Ti2RhAl3 (Cmmm)

Ti2RhAl3 was modelled from Ti2PtAl3 (Cmmm; itself a constructed crystal) by replacing Pt by Rh.

How was it computed?
r2SCAN: meta-GGA DFT (VASP), gave the structure
MACE-MPA-0: machine-learned potential, relaxed for itself
N12: plane-wave DFT (VASP), at the r2SCAN geometry

Computing times, on virtual CPUs of a shared Intel Xeon server
Method | k-points | One run
r2SCAN (VASP) | 11×11×10 | not given
r2SCAN (GPAW) | 11×11×10 | 6.1 min on 8 CPUs
N12 (VASP) | 11×11×10 | not given
MACE-MPA-0 | n/a | under 1 s on 1 CPU
One run is the wall time to compute the 6-atom cell from scratch, at fixed geometry with those k-points, plus any analysis of its bands, orbitals and charges, which differs between methods.

N12 is a nonseparable gradient functional of the Minnesota family, fitted to molecules and solids. The density of states is a broadened average over interpolated bands, and can be 20% or more from the value at the Fermi level itself.

Where are the atoms?
data_Ti2RhAl3
_symmetry_space_group_name_H-M 'Cmmm'
_symmetry_Int_Tables_number 65
_cell_length_a 3.841
_cell_length_b 12.055
_cell_length_c 3.928
_cell_angle_alpha 90
_cell_angle_beta 90
_cell_angle_gamma 90
loop_
_atom_site_label
_atom_site_fract_x
_atom_site_fract_y
_atom_site_fract_z
Al1 0 0 0
Al2 0 0.1598 0.5
Ti1 0 0.3356 0
Rh1 0 0.5 0.5

What does the calculation predict?
Method | Formation energy (eV/atom) | Volume per atom (Å³) | Bulk modulus (GPa) | Density of states at E_F (states/eV per atom)
r2SCAN | −0.623 | 15.15 | n/a | 0.72
MACE-MPA-0 | −0.596 | 15.23 | 143 | n/a
N12 | n/a | n/a | n/a | 0.81

It has no band gap in r2SCAN, and the states at the Fermi level are mainly Ti d.

What is known of its stability?
At 0 K, MACE-MPA-0 finds no imaginary vibration in a supercell of 48 atoms.